Relaxed structures from a DFT study of cyclo[CCHCHCHCH] adsorbed on Rh(111) precovered with 4.0 CO per nm²

They can include metastable forms and reference structures, such as a clean host or a free molecule. Learned potentials proposed many of the starting structures, and made any amorphous part.

A slab (C9H4O4Rh64), relaxed in rev-vdW-DF2 with the first 32 atoms held:
81
Lattice="10.7803 0 0 -5.3901 9.336 0 0 0 22.5" pbc="T T F"
Rh 0 1.556 6
Rh 2.695 1.556 6
Rh 5.39 1.556 6
Rh 8.085 1.556 6
Rh -1.347 3.89 6
Rh 1.347 3.89 6
Rh 4.043 3.89 6
Rh 6.738 3.89 6
Rh -2.695 6.224 6
Rh 0 6.224 6
Rh 2.695 6.224 6
Rh 5.39 6.224 6
Rh -4.043 8.558 6
Rh -1.348 8.558 6
Rh 1.348 8.558 6
Rh 4.043 8.558 6
Rh 1.347 0.778 8.2
Rh 4.043 0.778 8.2
Rh 6.738 0.778 8.2
Rh 9.433 0.778 8.2
Rh 0 3.112 8.2
Rh 2.695 3.112 8.2
Rh 5.39 3.112 8.2
Rh 8.085 3.112 8.2
Rh -1.347 5.446 8.2
Rh 1.347 5.446 8.2
Rh 4.043 5.446 8.2
Rh 6.738 5.446 8.2
Rh -2.695 7.78 8.2
Rh 0 7.78 8.2
Rh 2.695 7.78 8.2
Rh 5.39 7.78 8.2
Rh 1.351 6.994 10.344
Rh 0 0.003 10.357
Rh 2.687 0.013 10.358
Rh 5.38 0.014 10.36
Rh 8.083 0.011 10.351
Rh -1.327 2.321 10.389
Rh 1.33 2.325 10.405
Rh 4.03 2.347 10.375
Rh 6.742 2.34 10.357
Rh -2.697 4.675 10.367
Rh -0.006 4.665 10.366
Rh 2.689 4.673 10.373
Rh 5.391 4.681 10.39
Rh -1.352 6.998 10.354
Rh 4.042 6.989 10.372
Rh 6.729 6.993 10.377
Rh 8.066 1.604 12.512
Rh -2.677 6.24 12.517
Rh 2.648 6.269 12.515
Rh -4.008 8.574 12.501
Rh 3.981 8.562 12.496
Rh 2.687 1.587 12.584
Rh 5.405 1.554 12.591
Rh -1.373 3.873 12.597
Rh 6.733 3.898 12.603
Rh -0.013 6.212 12.592
Rh -1.367 8.543 12.578
Rh 1.336 8.538 12.577
Rh 1.344 3.882 12.672
Rh 4.04 3.915 12.673
Rh -0.051 1.475 12.822
Rh 5.379 6.278 12.845
C -0.008 9.323 13.943
C -0.034 4.674 14.001
C 2.749 3.135 14.068
C 5.442 4.639 14.102
C 5.318 7.776 14.237
C -4.299 8.619 14.566
C 4.117 8.562 14.569
C 0.587 0.644 14.845
C 9.943 0.607 14.837
H 3.208 8.14 15.004
H -3.391 8.233 15.038
O -0.01 9.315 15.134
O 2.739 3.023 15.248
O -0.135 4.708 15.185
H 9.307 1.356 15.311
O 5.552 4.484 15.271
H 1.174 1.403 15.359

A slab (C9H4O4Rh64), relaxed in rev-vdW-DF2 with the first 32 atoms held:
81
Lattice="10.7803 0 0 -5.3901 9.336 0 0 0 22.5" pbc="T T F"
Rh 0 1.556 6
Rh 2.695 1.556 6
Rh 5.39 1.556 6
Rh 8.085 1.556 6
Rh -1.347 3.89 6
Rh 1.347 3.89 6
Rh 4.043 3.89 6
Rh 6.738 3.89 6
Rh -2.695 6.224 6
Rh 0 6.224 6
Rh 2.695 6.224 6
Rh 5.39 6.224 6
Rh -4.043 8.558 6
Rh -1.348 8.558 6
Rh 1.348 8.558 6
Rh 4.043 8.558 6
Rh 1.347 0.778 8.2
Rh 4.043 0.778 8.2
Rh 6.738 0.778 8.2
Rh 9.433 0.778 8.2
Rh 0 3.112 8.2
Rh 2.695 3.112 8.2
Rh 5.39 3.112 8.2
Rh 8.085 3.112 8.2
Rh -1.347 5.446 8.2
Rh 1.347 5.446 8.2
Rh 4.043 5.446 8.2
Rh 6.738 5.446 8.2
Rh -2.695 7.78 8.2
Rh 0 7.78 8.2
Rh 2.695 7.78 8.2
Rh 5.39 7.78 8.2
Rh 9.429 2.338 10.348
Rh -0.007 9.327 10.347
Rh 1.339 2.34 10.363
Rh 4.036 2.343 10.354
Rh 6.735 2.348 10.362
Rh -2.689 4.679 10.371
Rh 0.003 4.664 10.389
Rh 2.678 4.661 10.374
Rh 5.386 4.679 10.352
Rh -4.05 7.024 10.401
Rh -1.353 7.006 10.374
Rh 1.341 6.998 10.371
Rh 4.035 7.012 10.366
Rh -2.703 9.317 10.374
Rh 2.696 9.329 10.352
Rh 5.394 9.323 10.381
Rh 2.731 1.544 12.507
Rh -0.052 1.56 12.503
Rh 4.034 3.933 12.51
Rh -1.339 8.596 12.509
Rh 4.011 8.574 12.518
Rh 5.379 1.535 12.573
Rh 8.088 1.542 12.573
Rh -1.354 3.917 12.574
Rh 6.701 3.892 12.588
Rh 2.704 6.194 12.603
Rh 5.381 6.237 12.591
Rh 1.335 8.547 12.587
Rh 1.375 3.844 12.731
Rh -2.698 6.239 12.705
Rh -0.013 6.214 12.677
Rh -4.057 8.633 12.945
C 6.733 2.314 13.934
C 1.379 7.019 14.003
C -1.358 5.386 14.081
C 6.695 6.799 14.104
C 1.375 2.491 14.229
C 0.17 1.714 14.572
C 2.532 1.653 14.585
C 2.027 0.312 14.914
C 0.601 0.35 14.904
H 3.465 2.045 14.999
H -0.732 2.162 14.997
O 6.732 2.314 15.126
O 1.472 7.083 15.184
O -1.338 5.245 15.255
O 6.566 6.669 15.278
H -2.776 8.895 15.441
H 5.357 8.958 15.41

A slab (C9H4O4Rh64), relaxed in rev-vdW-DF2 with the first 32 atoms held:
81
Lattice="10.7803 0 0 -5.3901 9.336 0 0 0 22.5" pbc="T T F"
Rh 0 1.556 6
Rh 2.695 1.556 6
Rh 5.39 1.556 6
Rh 8.085 1.556 6
Rh -1.347 3.89 6
Rh 1.347 3.89 6
Rh 4.043 3.89 6
Rh 6.738 3.89 6
Rh -2.695 6.224 6
Rh 0 6.224 6
Rh 2.695 6.224 6
Rh 5.39 6.224 6
Rh -4.043 8.558 6
Rh -1.348 8.558 6
Rh 1.348 8.558 6
Rh 4.043 8.558 6
Rh 1.347 0.778 8.2
Rh 4.043 0.778 8.2
Rh 6.738 0.778 8.2
Rh 9.433 0.778 8.2
Rh 0 3.112 8.2
Rh 2.695 3.112 8.2
Rh 5.39 3.112 8.2
Rh 8.085 3.112 8.2
Rh -1.347 5.446 8.2
Rh 1.347 5.446 8.2
Rh 4.043 5.446 8.2
Rh 6.738 5.446 8.2
Rh -2.695 7.78 8.2
Rh 0 7.78 8.2
Rh 2.695 7.78 8.2
Rh 5.39 7.78 8.2
Rh 1.351 6.994 10.344
Rh 0.001 0.003 10.357
Rh 2.688 0.013 10.358
Rh 5.38 0.014 10.36
Rh 8.083 0.011 10.351
Rh -1.327 2.321 10.389
Rh 1.33 2.325 10.405
Rh 4.03 2.347 10.375
Rh 6.742 2.34 10.357
Rh -2.697 4.675 10.366
Rh -0.006 4.665 10.367
Rh 2.69 4.673 10.372
Rh 5.391 4.681 10.39
Rh -1.351 6.998 10.354
Rh 4.042 6.989 10.372
Rh 6.729 6.993 10.377
Rh 8.065 1.604 12.512
Rh -2.677 6.239 12.516
Rh 2.647 6.269 12.515
Rh -4.008 8.574 12.502
Rh 3.981 8.563 12.495
Rh 2.688 1.587 12.585
Rh 5.405 1.554 12.591
Rh -1.373 3.873 12.597
Rh 6.733 3.898 12.602
Rh -0.013 6.212 12.595
Rh -1.367 8.544 12.577
Rh 1.336 8.539 12.576
Rh 1.344 3.882 12.671
Rh 4.04 3.916 12.673
Rh -0.05 1.475 12.82
Rh 5.378 6.278 12.844
C -0.007 9.324 13.942
C -0.035 4.665 14.002
C 2.755 3.131 14.067
C 5.439 4.642 14.102
C 5.316 7.776 14.238
C -4.299 8.616 14.566
C 4.117 8.566 14.568
C 0.591 0.641 14.844
C 9.947 0.611 14.835
H 3.206 8.146 15.002
H -3.394 8.225 15.041
O -0.008 9.315 15.134
O 2.742 3.02 15.247
O -0.134 4.698 15.186
H 9.314 1.363 15.308
O 5.552 4.486 15.27
H 1.18 1.402 15.354

A slab (C9H4O4Rh64), relaxed in rev-vdW-DF2 with the first 32 atoms held:
81
Lattice="10.7803 0 0 -5.3901 9.336 0 0 0 22.5" pbc="T T F"
Rh 0 1.556 6
Rh 2.695 1.556 6
Rh 5.39 1.556 6
Rh 8.085 1.556 6
Rh -1.347 3.89 6
Rh 1.347 3.89 6
Rh 4.043 3.89 6
Rh 6.738 3.89 6
Rh -2.695 6.224 6
Rh 0 6.224 6
Rh 2.695 6.224 6
Rh 5.39 6.224 6
Rh -4.043 8.558 6
Rh -1.348 8.558 6
Rh 1.348 8.558 6
Rh 4.043 8.558 6
Rh 1.347 0.778 8.2
Rh 4.043 0.778 8.2
Rh 6.738 0.778 8.2
Rh 9.433 0.778 8.2
Rh 0 3.112 8.2
Rh 2.695 3.112 8.2
Rh 5.39 3.112 8.2
Rh 8.085 3.112 8.2
Rh -1.347 5.446 8.2
Rh 1.347 5.446 8.2
Rh 4.043 5.446 8.2
Rh 6.738 5.446 8.2
Rh -2.695 7.78 8.2
Rh 0 7.78 8.2
Rh 2.695 7.78 8.2
Rh 5.39 7.78 8.2
Rh 8.082 0.016 10.347
Rh 10.774 0.002 10.348
Rh 2.693 0.019 10.351
Rh 5.383 0.015 10.362
Rh -1.34 2.325 10.386
Rh 1.334 2.323 10.389
Rh 4.03 2.349 10.377
Rh 6.743 2.344 10.374
Rh -0.005 4.668 10.367
Rh 2.687 4.672 10.372
Rh 5.387 4.689 10.403
Rh 8.078 4.669 10.378
Rh -1.341 6.997 10.361
Rh 1.34 7 10.358
Rh 4.051 6.991 10.373
Rh 6.721 6.989 10.371
Rh 2.663 1.553 12.508
Rh 8.095 1.555 12.502
Rh -0.01 6.228 12.501
Rh -3.989 8.567 12.479
Rh 3.971 8.577 12.487
Rh -1.33 3.87 12.619
Rh 1.311 3.875 12.603
Rh -2.682 6.236 12.586
Rh 2.659 6.24 12.591
Rh -1.356 8.566 12.576
Rh 1.337 8.568 12.583
Rh 5.383 1.591 12.666
Rh 4.042 3.916 12.679
Rh 6.718 3.906 12.676
Rh -0.009 1.508 12.799
Rh 5.377 6.331 12.767
C -2.659 4.696 13.998
C 2.646 4.696 14.001
C -0.009 9.31 13.985
C 5.366 3.132 14.125
C 5.379 7.77 14.222
C -4.215 8.586 14.547
C 4.203 8.601 14.552
C 0.716 0.627 14.82
C 10.071 0.637 14.822
H -3.311 8.178 15.007
H 3.297 8.203 15.016
O -2.571 4.768 15.181
O 2.537 4.757 15.182
O -0.019 9.197 15.169
H 1.335 1.379 15.312
H 9.463 1.395 15.32
O 5.37 3.119 15.304

A slab (C4O4Rh64), relaxed in rev-vdW-DF2 with the first 32 atoms held:
72
Lattice="10.7803 0 0 -5.3901 9.336 0 0 0 22.5" pbc="T T F"
Rh 0 1.556 6
Rh 2.695 1.556 6
Rh 5.39 1.556 6
Rh 8.085 1.556 6
Rh -1.347 3.89 6
Rh 1.347 3.89 6
Rh 4.043 3.89 6
Rh 6.738 3.89 6
Rh -2.695 6.224 6
Rh 0 6.224 6
Rh 2.695 6.224 6
Rh 5.39 6.224 6
Rh -4.043 8.558 6
Rh -1.348 8.558 6
Rh 1.348 8.558 6
Rh 4.043 8.558 6
Rh 1.347 0.778 8.2
Rh 4.043 0.778 8.2
Rh 6.738 0.778 8.2
Rh 9.433 0.778 8.2
Rh 0 3.112 8.2
Rh 2.695 3.112 8.2
Rh 5.39 3.112 8.2
Rh 8.085 3.112 8.2
Rh -1.347 5.446 8.2
Rh 1.347 5.446 8.2
Rh 4.043 5.446 8.2
Rh 6.738 5.446 8.2
Rh -2.695 7.78 8.2
Rh 0 7.78 8.2
Rh 2.695 7.78 8.2
Rh 5.39 7.78 8.2
Rh 0 0.006 10.361
Rh 2.696 0.007 10.354
Rh 5.382 0.007 10.37
Rh 8.073 0.005 10.356
Rh -1.347 2.337 10.359
Rh 1.35 2.343 10.371
Rh 4.04 2.336 10.37
Rh 6.729 2.333 10.356
Rh -2.699 4.674 10.365
Rh -0.006 4.673 10.369
Rh 2.69 4.669 10.374
Rh 5.384 4.667 10.37
Rh -1.346 6.998 10.363
Rh 1.346 6.995 10.356
Rh 4.031 6.993 10.357
Rh 6.739 6.994 10.364
Rh -0.035 1.517 12.522
Rh 8.1 1.579 12.52
Rh -2.711 6.261 12.518
Rh 2.681 6.288 12.52
Rh -4.053 8.567 12.521
Rh 4.039 8.56 12.521
Rh 5.405 1.545 12.591
Rh 2.655 1.567 12.593
Rh -1.378 3.882 12.593
Rh 6.745 3.873 12.596
Rh -0.013 6.226 12.589
Rh 5.373 6.254 12.592
Rh 1.367 8.545 12.598
Rh -1.387 8.552 12.591
Rh 1.339 3.893 12.678
Rh 4.024 3.89 12.66
C -0.036 4.681 14.01
C 5.411 4.689 13.993
C -0.005 9.315 13.955
C 2.683 3.076 14.079
O -0.018 9.316 15.141
O -0.147 4.745 15.186
O 5.504 4.751 15.171
O 2.692 2.963 15.252
